Relaxed structures: I4/mmm In(101) on F-43m ZnTe(110)

11 cells of In(101) on 4 of ZnTe(110), with [1-2-1] along [1-10]; the film is strained by +2.9% and −2.9% in the plane and +0.4% along its normal. The learned potential PET-MAD placed the film on the substrate, for up to three pairs of terminations. DFT then relaxed up to 6 Å on each side of the interface, with the rest of the substrate held and the rest of the film rigid, and the same atoms of each slab alone.

The interface (In55Te36Zn36), relaxed in r2SCAN+rVV10:
127
Lattice="8.606 0 0 0 12.1707 0 0 0 44.8" pbc="T T F"
Te 2.148 4.4 6.961
Te 6.451 4.4 6.961
Te 2.148 10.485 6.961
Te 6.451 10.485 6.961
Zn 4.298 5.62 7.689
Zn 8.601 5.62 7.689
Zn 4.298 11.705 7.689
Zn 8.601 11.705 7.689
Zn 2.15 3.059 9.222
Zn 6.453 3.059 9.222
Zn 2.15 9.144 9.222
Zn 6.453 9.144 9.222
Te 4.3 1.528 9.327
Te 8.603 1.528 9.327
Te 4.3 7.613 9.327
Te 8.603 7.613 9.327
Te 2.152 4.547 11.43
Te 6.455 4.547 11.43
Te 2.152 10.633 11.43
Te 6.455 10.633 11.43
Zn 0.001 6.075 11.474
Zn 4.304 6.075 11.474
Zn 0.001 12.16 11.474
Zn 4.304 12.16 11.474
Te 0 1.521 13.597
Te 4.303 1.521 13.597
Zn 2.151 3.043 13.597
Zn 6.455 3.043 13.597
Te 0 7.607 13.597
Te 4.303 7.607 13.597
Zn 2.151 9.128 13.597
Zn 6.455 9.128 13.597
Zn 0 0 15.748
Zn 4.303 0 15.748
Te 2.151 4.564 15.748
Te 6.455 4.564 15.748
Zn 0 6.085 15.748
Zn 4.303 6.085 15.748
Te 2.151 10.649 15.748
Te 6.455 10.649 15.748
Te 0 1.521 17.899
Te 4.303 1.521 17.899
Zn 2.151 3.043 17.899
Zn 6.455 3.043 17.899
Te 0 7.607 17.899
Te 4.303 7.607 17.899
Zn 2.151 9.128 17.899
Zn 6.455 9.128 17.899
Te 2.14 4.573 20.04
Te 6.457 4.565 20.039
Zn 8.595 6.089 20.048
Te 2.162 10.681 20.023
Te 6.445 10.661 20.032
Zn 4.315 0.025 20.062
Zn 8.597 0.007 20.063
Zn 4.304 6.082 20.062
Zn 2.119 2.997 22.139
Zn 2.182 9.101 22.104
Te 4.317 1.562 22.206
Zn 6.484 3.071 22.201
Te 4.297 7.563 22.246
Te 8.589 7.664 22.16
Zn 6.4 9.138 22.166
Te 8.591 1.482 22.253
Te 2.15 4.508 24.3
Te 6.527 4.662 24.319
Te 2.169 10.534 24.307
Te 6.366 10.66 24.322
Zn 4.204 0.104 24.421
Zn 0.108 6.216 24.362
Zn 0.014 12.056 24.388
Zn 4.286 6.088 24.478
In 1.027 8.034 26.26
In 3.476 1.811 26.476
In 0.152 1.082 26.79
In 6.478 3.108 26.868
In 3.964 7.093 26.942
In 6.314 8.981 26.869
In 1.155 3.898 27.043
In 3.276 10.167 27.197
In 5.719 12.07 27.534
In 7.595 6.012 27.607
In 0.205 10.425 27.956
In 4.011 4.314 28.401
In 1.559 2.097 29.698
In 2.897 7.997 29.697
In 4.584 1.619 29.836
In 1.31 5.29 29.795
In 7.663 0.344 29.913
In 7.04 3.658 29.876
In 5.692 6.58 29.904
In 8.427 8.19 29.871
In 5.632 9.919 29.91
In 2.481 11.216 29.935
In 1.072 0.264 32.545
In 6.549 1.37 32.545
In 3.42 2.477 32.545
In 0.29 3.583 32.545
In 5.767 4.689 32.545
In 2.637 5.796 32.545
In 8.114 6.902 32.545
In 4.984 8.009 32.545
In 1.855 9.115 32.545
In 7.331 10.221 32.545
In 4.202 11.328 32.545
In 2.927 0.589 35.177
In 8.404 1.695 35.177
In 5.274 2.801 35.177
In 2.145 3.908 35.177
In 7.621 5.014 35.177
In 4.492 6.121 35.177
In 1.362 7.227 35.177
In 6.839 8.334 35.177
In 3.709 9.44 35.177
In 0.58 10.546 35.177
In 6.057 11.653 35.177
In 4.804 0.937 37.876
In 1.675 2.044 37.876
In 7.151 3.15 37.876
In 4.022 4.256 37.876
In 0.892 5.363 37.876
In 6.369 6.469 37.876
In 3.24 7.576 37.876
In 0.11 8.682 37.876
In 5.587 9.789 37.876
In 2.457 10.895 37.876
In 7.934 12.002 37.876

The strained slab of I4/mmm In(101) alone (In55), relaxed in r2SCAN+rVV10:
55
Lattice="8.606 0 0 0 12.1707 0 0 0 24" pbc="T T F"
In 2.754 0.974 6.732
In 8.223 2.08 6.73
In 5.098 3.19 6.728
In 1.97 4.287 6.733
In 7.445 5.401 6.729
In 4.315 6.506 6.729
In 1.188 7.607 6.726
In 6.666 8.719 6.73
In 3.531 9.821 6.728
In 0.406 10.935 6.732
In 5.879 12.034 6.728
In 7.799 0.089 9.363
In 4.672 1.197 9.361
In 1.538 2.3 9.363
In 7.018 3.411 9.362
In 3.887 4.513 9.363
In 0.758 5.623 9.361
In 6.233 6.729 9.362
In 3.106 7.834 9.362
In 8.583 8.938 9.361
In 5.453 10.048 9.362
In 2.325 11.152 9.363
In 1.087 0.343 12
In 6.564 1.449 12
In 3.435 2.555 12
In 0.305 3.662 12
In 5.782 4.768 12
In 2.652 5.875 12
In 8.129 6.981 12
In 4.999 8.088 12
In 1.87 9.194 12
In 7.346 10.3 12
In 4.217 11.407 12
In 2.942 0.667 14.633
In 8.419 1.774 14.633
In 5.289 2.88 14.633
In 2.16 3.987 14.633
In 7.636 5.093 14.633
In 4.507 6.199 14.633
In 1.377 7.306 14.633
In 6.854 8.412 14.633
In 3.725 9.519 14.633
In 0.595 10.625 14.633
In 6.072 11.732 14.633
In 4.819 1.016 17.332
In 1.69 2.123 17.332
In 7.166 3.229 17.332
In 4.037 4.335 17.332
In 0.907 5.442 17.332
In 6.384 6.548 17.332
In 3.255 7.655 17.332
In 0.125 8.761 17.332
In 5.602 9.867 17.332
In 2.472 10.974 17.332
In 7.949 12.08 17.332
